Relaxed structures from a DFT study of Mo((CH3)3CN)(N(CH3)2)2 adsorbed on Mo(110)

They can include metastable forms and reference structures, such as a clean host or a free molecule. Learned potentials proposed many of the starting structures, and made any amorphous part.

A slab (C8H21Mo101N3), relaxed in rev-vdW-DF2 with the first 50 atoms held:
133
Lattice="13.6343 0 0 -4.5448 12.8545 0 0 0 25" pbc="T T F"
Mo 0 0 6
Mo 2.727 0 6
Mo 5.454 0 6
Mo 8.181 0 6
Mo 10.907 0 6
Mo -0.909 2.571 6
Mo 1.818 2.571 6
Mo 4.545 2.571 6
Mo 7.272 2.571 6
Mo 9.998 2.571 6
Mo -1.818 5.142 6
Mo 0.909 5.142 6
Mo 3.636 5.142 6
Mo 6.363 5.142 6
Mo 9.089 5.142 6
Mo -2.727 7.713 6
Mo 0 7.713 6
Mo 2.727 7.713 6
Mo 5.454 7.713 6
Mo 8.181 7.713 6
Mo -3.636 10.284 6
Mo -0.909 10.284 6
Mo 1.818 10.284 6
Mo 4.545 10.284 6
Mo 7.272 10.284 6
Mo 0.909 1.286 8.226
Mo 3.636 1.286 8.226
Mo 6.363 1.286 8.226
Mo 9.089 1.286 8.226
Mo 11.816 1.286 8.226
Mo 0 3.856 8.226
Mo 2.727 3.856 8.226
Mo 5.454 3.856 8.226
Mo 8.181 3.856 8.226
Mo 10.907 3.856 8.226
Mo -0.909 6.427 8.226
Mo 1.818 6.427 8.226
Mo 4.545 6.427 8.226
Mo 7.272 6.427 8.226
Mo 9.999 6.427 8.226
Mo -1.818 8.998 8.226
Mo 0.909 8.998 8.226
Mo 3.636 8.998 8.226
Mo 6.363 8.998 8.226
Mo 9.089 8.998 8.226
Mo -2.727 11.569 8.226
Mo 0 11.569 8.226
Mo 2.727 11.569 8.226
Mo 5.454 11.569 8.226
Mo 8.181 11.569 8.226
Mo 4.567 2.596 10.405
Mo -1.815 5.137 10.449
Mo 0.907 5.141 10.445
Mo -0.002 7.719 10.444
Mo 2.729 7.712 10.448
Mo 5.451 0.008 10.461
Mo 10.904 0.003 10.457
Mo -0.894 2.557 10.464
Mo 1.829 2.563 10.461
Mo 7.283 2.568 10.454
Mo 10 2.57 10.453
Mo 3.63 5.146 10.457
Mo 9.093 5.145 10.46
Mo 6.371 5.152 10.46
Mo 5.452 7.713 10.457
Mo 8.179 7.716 10.459
Mo 10.907 7.709 10.454
Mo -3.63 10.273 10.457
Mo -0.917 10.295 10.488
Mo 1.802 10.297 10.467
Mo 4.544 10.286 10.459
Mo 7.271 10.29 10.457
Mo -1.828 12.84 10.479
Mo 9.092 12.842 10.45
Mo 3.633 12.853 10.454
Mo 6.399 1.264 12.605
Mo 9.095 1.286 12.598
Mo 11.798 1.282 12.591
Mo 3.68 1.355 12.616
Mo -0.018 3.886 12.591
Mo 2.729 3.894 12.571
Mo 5.471 3.857 12.556
Mo 8.185 3.855 12.601
Mo 10.899 3.851 12.591
Mo -0.896 6.396 12.568
Mo 1.824 6.447 12.587
Mo 4.553 6.441 12.602
Mo 7.266 6.431 12.605
Mo 9.978 6.404 12.584
Mo -1.813 8.936 12.613
Mo 0.952 8.985 12.57
Mo 3.647 8.997 12.6
Mo 6.355 8.994 12.604
Mo 9.062 8.995 12.568
Mo 2.7 11.57 12.603
Mo 5.441 11.565 12.596
Mo 8.184 11.562 12.582
Mo -2.756 11.597 12.679
Mo 0.884 1.319 12.753
Mo -0.016 11.532 12.771
N -1.365 11.43 14.43
H -0.802 8.686 14.588
Mo 2.846 0.52 14.701
H -2.64 8.983 14.726
N 0.998 1.576 14.939
H 2.022 3.446 15.067
H 0.223 3.559 15.163
C -1.642 9.082 15.222
H 5.682 1.644 15.256
H 8.912 12.718 15.377
H 12.601 1.423 15.541
C 1.114 2.952 15.451
C -1.389 10.527 15.634
C -0.067 0.904 15.705
H 0.776 10.312 15.679
H -3.506 10.842 16.05
H -1.681 8.395 16.081
N 3.856 1.269 16.249
C 5.217 1.788 16.242
C -0.038 10.627 16.353
H 5.236 2.871 16.474
H 1.166 2.963 16.557
C -2.54 10.923 16.572
H 0.157 11.664 16.662
H 0.148 0.926 16.792
H -2.421 11.949 16.946
H 5.837 1.268 16.999
H -0.026 9.98 17.244
H -2.561 10.253 17.446
H 2.244 1.081 17.62
C 3.293 1.406 17.586
H 3.334 2.46 17.926
H 3.862 0.803 18.321

A slab (C8H21Mo101N3), relaxed in rev-vdW-DF2 with the first 50 atoms held:
133
Lattice="13.6343 0 0 -4.5448 12.8545 0 0 0 25" pbc="T T F"
Mo 0 0 6
Mo 2.727 0 6
Mo 5.454 0 6
Mo 8.181 0 6
Mo 10.907 0 6
Mo -0.909 2.571 6
Mo 1.818 2.571 6
Mo 4.545 2.571 6
Mo 7.272 2.571 6
Mo 9.998 2.571 6
Mo -1.818 5.142 6
Mo 0.909 5.142 6
Mo 3.636 5.142 6
Mo 6.363 5.142 6
Mo 9.089 5.142 6
Mo -2.727 7.713 6
Mo 0 7.713 6
Mo 2.727 7.713 6
Mo 5.454 7.713 6
Mo 8.181 7.713 6
Mo -3.636 10.284 6
Mo -0.909 10.284 6
Mo 1.818 10.284 6
Mo 4.545 10.284 6
Mo 7.272 10.284 6
Mo 0.909 1.286 8.226
Mo 3.636 1.286 8.226
Mo 6.363 1.286 8.226
Mo 9.089 1.286 8.226
Mo 11.816 1.286 8.226
Mo 0 3.856 8.226
Mo 2.727 3.856 8.226
Mo 5.454 3.856 8.226
Mo 8.181 3.856 8.226
Mo 10.907 3.856 8.226
Mo -0.909 6.427 8.226
Mo 1.818 6.427 8.226
Mo 4.545 6.427 8.226
Mo 7.272 6.427 8.226
Mo 9.999 6.427 8.226
Mo -1.818 8.998 8.226
Mo 0.909 8.998 8.226
Mo 3.636 8.998 8.226
Mo 6.363 8.998 8.226
Mo 9.089 8.998 8.226
Mo -2.727 11.569 8.226
Mo 0 11.569 8.226
Mo 2.727 11.569 8.226
Mo 5.454 11.569 8.226
Mo 8.181 11.569 8.226
Mo -1.816 5.14 10.448
Mo 3.619 5.112 10.406
Mo 0 7.715 10.445
Mo 10.901 7.713 10.444
Mo -0.904 10.282 10.448
Mo 4.557 10.286 10.45
Mo 5.455 -0.001 10.453
Mo 8.177 0.003 10.457
Mo 13.631 0.001 10.458
Mo -0.91 2.572 10.457
Mo 1.812 2.56 10.46
Mo 4.551 2.562 10.454
Mo 7.272 2.574 10.455
Mo 9.996 2.572 10.459
Mo 0.903 5.146 10.457
Mo 6.354 5.142 10.461
Mo 9.071 5.153 10.467
Mo 2.738 7.705 10.461
Mo 5.464 7.727 10.479
Mo 8.167 7.716 10.488
Mo -3.632 10.286 10.454
Mo 1.836 10.274 10.464
Mo 7.284 10.282 10.456
Mo -1.82 12.851 10.46
Mo 6.357 12.853 10.457
Mo 0.904 1.29 12.605
Mo 3.638 1.283 12.601
Mo 6.364 1.281 12.598
Mo 9.089 1.299 12.596
Mo 11.819 1.295 12.604
Mo -0.009 3.844 12.602
Mo 2.733 3.841 12.556
Mo 5.486 3.83 12.605
Mo 10.912 3.847 12.6
Mo 8.17 3.882 12.604
Mo -0.926 6.415 12.587
Mo 1.783 6.412 12.571
Mo 4.493 6.363 12.618
Mo 10.025 6.391 12.57
Mo -1.784 8.997 12.568
Mo 0.875 9.006 12.591
Mo 9.15 9.015 12.613
Mo -2.711 11.596 12.584
Mo 0.002 11.58 12.59
Mo 2.724 11.589 12.591
Mo 5.462 11.569 12.581
Mo 8.175 11.597 12.568
Mo 3.597 9.012 12.75
Mo 6.327 9.018 12.678
Mo 7.299 6.456 12.773
N 6.947 7.765 14.431
H 9.722 8.133 14.589
Mo 5.001 7.436 14.702
H 8.844 9.775 14.721
N 3.391 8.831 14.936
H 1.964 7.247 15.069
C 9.074 8.799 15.221
H 1.263 8.909 15.155
H 4.846 4.394 15.279
C 2.13 8.269 15.448
H 4.619 10.508 15.369
H 2.863 10.802 15.526
C 7.789 8.093 15.635
H 8.699 6.118 15.702
C 3.672 10.062 15.696
H 6.801 9.996 16.027
H 9.709 9.064 16.08
C 4.566 4.794 16.263
N 4.621 6.25 16.26
C 8.133 6.79 16.367
H 3.547 4.432 16.505
H 2.135 8.223 16.554
C 7.037 9.062 16.56
H 7.215 6.27 16.678
H 3.718 9.856 16.785
H 6.102 8.621 16.933
H 5.262 4.38 17.02
H 8.744 7 17.259
H 7.658 9.308 17.434
C 4.314 6.75 17.594
H 4.282 7.848 17.619
H 3.332 6.373 17.941
H 5.073 6.413 18.328

A slab (C8H21Mo101N3), relaxed in rev-vdW-DF2 with the first 50 atoms held:
133
Lattice="13.6343 0 0 -4.5448 12.8545 0 0 0 25" pbc="T T F"
Mo 0 0 6
Mo 2.727 0 6
Mo 5.454 0 6
Mo 8.181 0 6
Mo 10.907 0 6
Mo -0.909 2.571 6
Mo 1.818 2.571 6
Mo 4.545 2.571 6
Mo 7.272 2.571 6
Mo 9.998 2.571 6
Mo -1.818 5.142 6
Mo 0.909 5.142 6
Mo 3.636 5.142 6
Mo 6.363 5.142 6
Mo 9.089 5.142 6
Mo -2.727 7.713 6
Mo 0 7.713 6
Mo 2.727 7.713 6
Mo 5.454 7.713 6
Mo 8.181 7.713 6
Mo -3.636 10.284 6
Mo -0.909 10.284 6
Mo 1.818 10.284 6
Mo 4.545 10.284 6
Mo 7.272 10.284 6
Mo 0.909 1.286 8.226
Mo 3.636 1.286 8.226
Mo 6.363 1.286 8.226
Mo 9.089 1.286 8.226
Mo 11.816 1.286 8.226
Mo 0 3.856 8.226
Mo 2.727 3.856 8.226
Mo 5.454 3.856 8.226
Mo 8.181 3.856 8.226
Mo 10.907 3.856 8.226
Mo -0.909 6.427 8.226
Mo 1.818 6.427 8.226
Mo 4.545 6.427 8.226
Mo 7.272 6.427 8.226
Mo 9.999 6.427 8.226
Mo -1.818 8.998 8.226
Mo 0.909 8.998 8.226
Mo 3.636 8.998 8.226
Mo 6.363 8.998 8.226
Mo 9.089 8.998 8.226
Mo -2.727 11.569 8.226
Mo 0 11.569 8.226
Mo 2.727 11.569 8.226
Mo 5.454 11.569 8.226
Mo 8.181 11.569 8.226
Mo 0.019 0.024 10.43
Mo 7.275 2.566 10.448
Mo 2.715 7.719 10.449
Mo 5.438 7.69 10.429
Mo -0.91 10.282 10.45
Mo 0.913 12.849 10.449
Mo 1.82 2.578 10.46
Mo 4.545 2.564 10.462
Mo 9.994 2.573 10.451
Mo 12.717 2.576 10.454
Mo 0.903 5.146 10.459
Mo 3.63 5.132 10.459
Mo 6.372 5.128 10.455
Mo 11.813 5.144 10.455
Mo 9.092 5.15 10.452
Mo -0.007 7.717 10.451
Mo 8.155 7.719 10.47
Mo 10.891 7.724 10.467
Mo 1.827 10.289 10.456
Mo 4.578 10.266 10.48
Mo 7.274 10.292 10.45
Mo 9.991 10.287 10.479
Mo 3.656 12.84 10.467
Mo -1.807 12.851 10.456
Mo 6.375 12.85 10.463
Mo 4.525 6.377 12.52
Mo 0.907 1.316 12.554
Mo 3.648 1.293 12.588
Mo 6.366 1.285 12.593
Mo 9.078 1.319 12.584
Mo 11.824 1.315 12.574
Mo 5.453 3.833 12.6
Mo 8.191 3.843 12.597
Mo 0.003 3.874 12.606
Mo 2.721 3.85 12.606
Mo 10.91 3.879 12.597
Mo -0.911 6.422 12.602
Mo 1.795 6.414 12.59
Mo 7.302 6.372 12.584
Mo 10.004 6.448 12.594
Mo -1.78 8.98 12.606
Mo 0.894 8.99 12.597
Mo 3.576 8.991 12.578
Mo -2.685 11.573 12.591
Mo 0.015 11.57 12.589
Mo 2.714 11.582 12.591
Mo 8.211 11.622 12.623
Mo 6.3 8.912 12.717
Mo 9.114 9.034 12.721
Mo 5.482 11.625 12.822
N 9.031 10.523 14.381
Mo 7.055 10.407 14.599
N 6.08 8.53 14.905
H 3.985 8.959 14.903
H -2.351 12.112 14.949
H -2 9.627 15.036
N 5.462 11.811 15.05
H 6.652 6.5 15.221
H 11.59 0.374 15.269
H 4.417 7.264 15.285
H 7.997 7.679 15.298
H 3.604 10.784 15.262
C 4.727 8.32 15.42
H 9.952 1.045 15.498
C 6.94 7.526 15.556
H -3.842 12.835 15.619
C 10.59 0.156 15.681
H 10.369 8.533 15.678
C 9.809 10.651 15.663
C -3.127 12.007 15.74
C -2.799 9.522 15.799
C 4.197 11.559 15.763
H 3.587 12.482 15.775
H 4.655 8.561 16.502
H 6.821 7.549 16.658
H -2.599 12.123 16.701
H 10.676 0.02 16.779
H -2.304 9.566 16.782
H 8.277 9.573 16.822
C 8.808 10.542 16.831
H 4.378 11.253 16.813
H 8.079 11.373 16.818
H 9.331 10.602 17.799

A slab (C8H21Mo101N3), relaxed in rev-vdW-DF2 with the first 50 atoms held:
133
Lattice="13.6343 0 0 -4.5448 12.8545 0 0 0 25" pbc="T T F"
Mo 0 0 6
Mo 2.727 0 6
Mo 5.454 0 6
Mo 8.181 0 6
Mo 10.907 0 6
Mo -0.909 2.571 6
Mo 1.818 2.571 6
Mo 4.545 2.571 6
Mo 7.272 2.571 6
Mo 9.998 2.571 6
Mo -1.818 5.142 6
Mo 0.909 5.142 6
Mo 3.636 5.142 6
Mo 6.363 5.142 6
Mo 9.089 5.142 6
Mo -2.727 7.713 6
Mo 0 7.713 6
Mo 2.727 7.713 6
Mo 5.454 7.713 6
Mo 8.181 7.713 6
Mo -3.636 10.284 6
Mo -0.909 10.284 6
Mo 1.818 10.284 6
Mo 4.545 10.284 6
Mo 7.272 10.284 6
Mo 0.909 1.286 8.226
Mo 3.636 1.286 8.226
Mo 6.363 1.286 8.226
Mo 9.089 1.286 8.226
Mo 11.816 1.286 8.226
Mo 0 3.856 8.226
Mo 2.727 3.856 8.226
Mo 5.454 3.856 8.226
Mo 8.181 3.856 8.226
Mo 10.907 3.856 8.226
Mo -0.909 6.427 8.226
Mo 1.818 6.427 8.226
Mo 4.545 6.427 8.226
Mo 7.272 6.427 8.226
Mo 9.999 6.427 8.226
Mo -1.818 8.998 8.226
Mo 0.909 8.998 8.226
Mo 3.636 8.998 8.226
Mo 6.363 8.998 8.226
Mo 9.089 8.998 8.226
Mo -2.727 11.569 8.226
Mo 0 11.569 8.226
Mo 2.727 11.569 8.226
Mo 5.454 11.569 8.226
Mo 8.181 11.569 8.226
Mo 10.927 0.023 10.431
Mo 4.548 2.567 10.447
Mo -0.012 7.719 10.449
Mo 2.711 7.69 10.429
Mo 9.997 10.282 10.449
Mo -1.813 12.85 10.448
Mo -0.907 2.578 10.46
Mo 1.818 2.564 10.461
Mo 7.267 2.574 10.451
Mo 9.99 2.575 10.454
Mo 0.903 5.132 10.46
Mo 3.645 5.128 10.454
Mo 9.086 5.144 10.455
Mo 11.81 5.146 10.459
Mo 6.365 5.15 10.452
Mo 5.428 7.719 10.47
Mo 8.164 7.724 10.467
Mo 10.9 7.717 10.45
Mo -0.9 10.288 10.456
Mo 1.851 10.265 10.48
Mo 4.548 10.292 10.451
Mo 7.264 10.287 10.48
Mo 0.929 12.841 10.467
Mo -4.534 12.85 10.457
Mo 3.648 12.85 10.463
Mo 1.8 6.376 12.52
Mo 0.922 1.294 12.587
Mo 3.64 1.286 12.592
Mo 6.351 1.321 12.583
Mo 9.098 1.313 12.574
Mo 11.814 1.316 12.554
Mo 2.727 3.833 12.6
Mo 5.464 3.844 12.597
Mo -0.007 3.851 12.605
Mo 8.183 3.879 12.596
Mo 10.911 3.875 12.606
Mo -0.932 6.414 12.59
Mo 4.575 6.372 12.583
Mo 7.276 6.448 12.594
Mo 9.997 6.421 12.602
Mo -1.834 8.989 12.597
Mo 0.848 8.99 12.578
Mo 9.126 8.979 12.602
Mo -2.709 11.57 12.588
Mo -0.014 11.583 12.591
Mo 5.483 11.62 12.625
Mo 8.227 11.574 12.592
Mo 3.572 8.911 12.72
Mo 6.386 9.036 12.726
Mo 2.752 11.627 12.818
N 6.289 10.513 14.389
Mo 4.314 10.412 14.602
N 3.335 8.54 14.91
H 1.236 8.957 14.885
H 8.644 11.973 14.907
N 2.725 11.822 15.046
H 8.829 9.483 15.089
H 8.84 0.401 15.256
H 3.921 6.521 15.266
H 1.676 7.266 15.278
H 5.254 7.711 15.331
H 0.875 10.783 15.264
C 1.979 8.324 15.412
H 7.195 1.058 15.483
H 7.193 12.821 15.533
C 4.197 7.554 15.585
C 7.843 0.176 15.67
C 7.07 10.645 15.667
C 7.853 11.954 15.692
H 7.502 8.498 15.77
C 1.46 11.566 15.758
H 0.844 12.485 15.762
C 8.026 9.461 15.852
H 1.893 8.57 16.491
H 8.386 12.078 16.649
H 4.07 7.599 16.686
H 7.93 0.048 16.768
H 8.519 9.516 16.836
C 6.062 10.65 16.835
H 1.643 11.271 16.812
H 5.4 11.533 16.789
H 5.456 9.724 16.856
H 6.586 10.697 17.802
